Relaxed crystal structures

Li2PdSb (F-43m), relaxed in r2SCAN+rVV10:
{"group": "F-43m", "cell": {"a": 6.317}, "sites": [["Li", "4a", 0, 0, 0], ["Li", "4c", 0.25, 0.25, 0.25], ["Pd", "4b", 0.5, 0.5, 0.5], ["Sb", "4d", 0.75, 0.75, 0.75]]}

LiMgPdSb (F-43m), relaxed in r2SCAN+rVV10:
{"group": "F-43m", "cell": {"a": 6.479}, "sites": [["Li", "4a", 0, 0, 0], ["Mg", "4c", 0.25, 0.25, 0.25], ["Pd", "4b", 0.5, 0.5, 0.5], ["Sb", "4d", 0.75, 0.75, 0.75]]}

LiMgPdSb (F-43m), relaxed in PBEsol:
{"group": "F-43m", "cell": {"a": 6.471}, "sites": [["Li", "4a", 0, 0, 0], ["Mg", "4c", 0.25, 0.25, 0.25], ["Pd", "4b", 0.5, 0.5, 0.5], ["Sb", "4d", 0.75, 0.75, 0.75]]}

NbCoSb (F-43m), relaxed in r2SCAN+rVV10:
{"group": "F-43m", "cell": {"a": 5.93}, "sites": [["Nb", "4a", 0, 0, 0], ["Co", "4c", 0.25, 0.25, 0.25], ["Sb", "4b", 0.5, 0.5, 0.5]]}
